Relaxed surfaces of BaMnO3 (P63/mmc)

Miller indices refer to the conventional cell with roughly a = 5.7 Å, c = 4.8 Å. A slab's termination, or an adsorbate's site, needn't be the most stable one. Unless it was free, the lattice is the bulk crystal's, which may come from another functional.

A (10-10) slab (8 Ba, 8 Mn and 24 O atoms), relaxed in r2SCAN with the first 20 atoms held:
40
Lattice="4.8047 0 0 0 5.7132 0 0 0 33.9355" pbc="T T F"
Ba 3.604 2.857 12.846
O 3.604 0 13.027
O 1.201 1.271 13.761
O 1.201 4.442 13.761
Mn 0 0 14.495
Mn 2.402 0 14.495
O 3.604 1.271 15.229
O 3.604 4.442 15.229
O 1.201 0 15.962
Ba 1.201 2.857 16.143
Ba 3.604 0 17.792
O 3.604 2.857 17.973
O 1.201 1.586 18.707
O 1.201 4.128 18.707
Mn 0 2.857 19.441
Mn 2.402 2.857 19.441
O 3.604 1.586 20.175
O 3.604 4.128 20.175
O 1.201 2.857 20.908
Ba 1.201 0 21.089
Ba 3.606 0 8.141
O 3.607 2.857 8.091
O 1.205 1.546 8.832
O 1.205 4.167 8.832
Mn 0.019 2.857 9.515
Mn 2.391 2.857 9.515
O 3.607 1.581 10.268
O 3.607 4.132 10.268
O 1.205 2.857 11.012
Ba 1.202 0 11.232
Ba 3.604 2.857 22.704
O 3.607 0 22.923
O 1.205 1.276 23.667
O 1.205 4.438 23.667
Mn 2.421 0 24.42
Mn 4.794 0 24.42
O 3.608 1.31 25.104
O 3.608 4.403 25.104
O 1.205 0 25.844
Ba 1.203 2.857 25.795
